Relaxed structures from a DFT study of gaseous Ni(C2H4)(CO); name: carbonyl(ethylene)nickel

They can include metastable forms and fragments. An ion may have rearranged or come apart. Learned potentials proposed many of the starting structures.

The neutral form of Ni(C2H4)(CO) (3 C, 4 H, 1 Ni and 1 O atoms, singlet), relaxed in ωB97X-D3(BJ):
9
pbc="F F F"
Ni -0.826 0.219 0.481
C -0.202 -0.072 -1.38
C 0.847 -0.224 -0.486
H -0.322 0.853 -1.939
H -0.711 -0.943 -1.788
H 1.173 -1.21 -0.166
H 1.56 0.577 -0.316
C -0.804 0.361 2.23
O -0.717 0.438 3.364

The cation of Ni(C2H4)(CO) (3 C, 4 H, 1 Ni and 1 O atoms, charge +1, doublet), relaxed in ωB97X-D3(BJ):
9
pbc="F F F"
Ni -0.4 0.218 0.723
C 0.001 -0.187 -1.37
C 1.134 -0.43 -0.668
H -0.171 0.776 -1.845
H -0.699 -0.986 -1.603
H 1.376 -1.432 -0.319
H 1.903 0.331 -0.559
C -1.309 0.712 2.35
O -1.836 0.998 3.292

The anion of Ni(C2H4)(CO) (3 C, 4 H, 1 Ni and 1 O atoms, charge -1, doublet), relaxed in ωB97X-D3(BJ):
9
pbc="F F F"
Ni -0.42 0.137 0.704
C -0.251 -0.086 -1.264
C 1.018 -0.227 -0.626
H -0.491 0.83 -1.803
H -0.78 -0.968 -1.623
H 1.455 -1.215 -0.486
H 1.745 0.583 -0.666
C -0.955 0.387 2.33
O -1.321 0.558 3.434
